Relaxed structures: K2GaBO4

In K2GaBO4, every Ga atom was replaced by Sc or In. Each began in the structure of K2GaBO4, and the atoms and the lattice relaxed within its symmetry.

K2GaBO4 (F-43m), unstable to distortion according to a learned potential, relaxed in r2SCAN+SOC:
{"group": "F-43m", "cell": {"a": 7.547}, "sites": [["B", "4a", 0, 0, 0], ["Ga", "4d", 0.25, 0.25, 0.75], ["K", "4b", 0, 0, 0.5], ["K", "4c", 0.25, 0.25, 0.25], ["O", "16e", 0.1125, 0.1125, 0.8875]]}

K2ScBO4 (F-43m), unstable to distortion according to a learned potential, relaxed in r2SCAN:
{"group": "F-43m", "cell": {"a": 7.846}, "sites": [["B", "4a", 0, 0, 0], ["K", "4b", 0, 0, 0.5], ["K", "4c", 0.25, 0.25, 0.25], ["O", "16e", 0.1084, 0.1084, 0.8916], ["Sc", "4d", 0.25, 0.25, 0.75]]}

K2ScBO4 (F-43m), unstable to distortion according to a learned potential, relaxed in PBEsol:
{"group": "F-43m", "cell": {"a": 7.836}, "sites": [["B", "4a", 0, 0, 0], ["K", "4b", 0, 0, 0.5], ["K", "4c", 0.25, 0.25, 0.25], ["O", "16e", 0.1086, 0.1086, 0.8914], ["Sc", "4d", 0.25, 0.25, 0.75]]}

K2ScBO4 (F-43m), unstable to distortion according to a learned potential, relaxed in r2SCAN+SOC:
{"group": "F-43m", "cell": {"a": 7.846}, "sites": [["B", "4a", 0, 0, 0], ["K", "4b", 0, 0, 0.5], ["K", "4c", 0.25, 0.25, 0.25], ["O", "16e", 0.1084, 0.1084, 0.8916], ["Sc", "4d", 0.25, 0.25, 0.75]]}

K2InBO4 (F-43m), unstable to distortion according to a learned potential, relaxed in r2SCAN:
{"group": "F-43m", "cell": {"a": 7.978}, "sites": [["B", "4a", 0, 0, 0], ["In", "4d", 0.25, 0.25, 0.75], ["K", "4b", 0, 0, 0.5], ["K", "4c", 0.25, 0.25, 0.25], ["O", "16e", 0.1064, 0.1064, 0.8936]]}

K2InBO4 (F-43m), unstable to distortion according to a learned potential, relaxed in PBEsol:
{"group": "F-43m", "cell": {"a": 7.982}, "sites": [["B", "4a", 0, 0, 0], ["In", "4d", 0.25, 0.25, 0.75], ["K", "4b", 0, 0, 0.5], ["K", "4c", 0.25, 0.25, 0.25], ["O", "16e", 0.1064, 0.1064, 0.8936]]}

K2InBO4 (F-43m), unstable to distortion according to a learned potential, relaxed in r2SCAN+SOC:
{"group": "F-43m", "cell": {"a": 7.978}, "sites": [["B", "4a", 0, 0, 0], ["In", "4d", 0.25, 0.25, 0.75], ["K", "4b", 0, 0, 0.5], ["K", "4c", 0.25, 0.25, 0.25], ["O", "16e", 0.1064, 0.1064, 0.8936]]}
